Relaxed structures: Fm-3m Rh(111) on P6422 TaSi2(0001)

3 cells of Rh(111) on 1 of TaSi2(0001), with [11-2] along [11-20]; the film is strained by +2.6% and +2.6% in the plane and −1.2% along its normal. The learned potential PET-MAD placed the film on the substrate, for up to three pairs of terminations. DFT then relaxed up to 6 Å on each side of the interface, with the rest of the substrate held and the rest of the film rigid, and the same atoms of each slab alone.

The interface (Rh18Si12Ta6), relaxed in r2SCAN+rVV10:
36
Lattice="4.7672 0 0 -2.3836 4.1285 0 0 0 38.4" pbc="T T F"
Si 3.607 0.728 7.385
Si -1.228 3.403 7.385
Ta 1.193 2.064 7.492
Ta 2.383 0 9.585
Si -0.001 1.307 9.589
Si 2.387 2.818 9.588
Si 1.14 0.665 11.756
Ta -1.192 2.064 11.752
Si 1.243 3.466 11.754
Si 3.628 0.671 13.949
Ta 1.199 2.069 13.936
Si -1.23 3.468 13.949
Si 0.027 1.306 16.115
Si 2.371 2.852 16.116
Ta 2.393 0.027 16.172
Ta 3.574 2.064 18.204
Si 1.171 0.656 18.459
Si 1.188 3.402 18.452
Rh 4.301 0.603 20.337
Rh 1.937 1.966 20.333
Rh -0.45 3.353 20.381
Rh 1.124 0.577 22.57
Rh 3.508 1.946 22.576
Rh 1.132 3.329 22.57
Rh 2.715 0.573 24.712
Rh 0.335 1.95 24.704
Rh 2.716 3.325 24.705
Rh 4.308 0.576 26.872
Rh 1.924 1.952 26.872
Rh -0.459 3.328 26.872
Rh 1.126 0.571 29.011
Rh 3.51 1.947 29.011
Rh 1.126 3.323 29.011
Rh 2.718 0.57 31.107
Rh 0.334 1.946 31.107
Rh 2.718 3.323 31.107

The strained slab of Fm-3m Rh(111) alone (Rh18), relaxed in r2SCAN+rVV10:
18
Lattice="4.7672 0 0 -2.3836 4.1285 0 0 0 24" pbc="T T F"
Rh 4.334 0.61 6.676
Rh 1.951 1.986 6.676
Rh -0.433 3.362 6.676
Rh 1.154 0.61 8.773
Rh 3.538 1.987 8.773
Rh 1.154 3.363 8.773
Rh 2.743 0.612 10.91
Rh 0.359 1.988 10.91
Rh 2.743 3.364 10.91
Rh 4.335 0.613 13.089
Rh 1.951 1.989 13.089
Rh -0.432 3.365 13.089
Rh 1.153 0.608 15.227
Rh 3.537 1.984 15.227
Rh 1.153 3.36 15.227
Rh 2.745 0.607 17.324
Rh 0.361 1.984 17.324
Rh 2.745 3.36 17.324
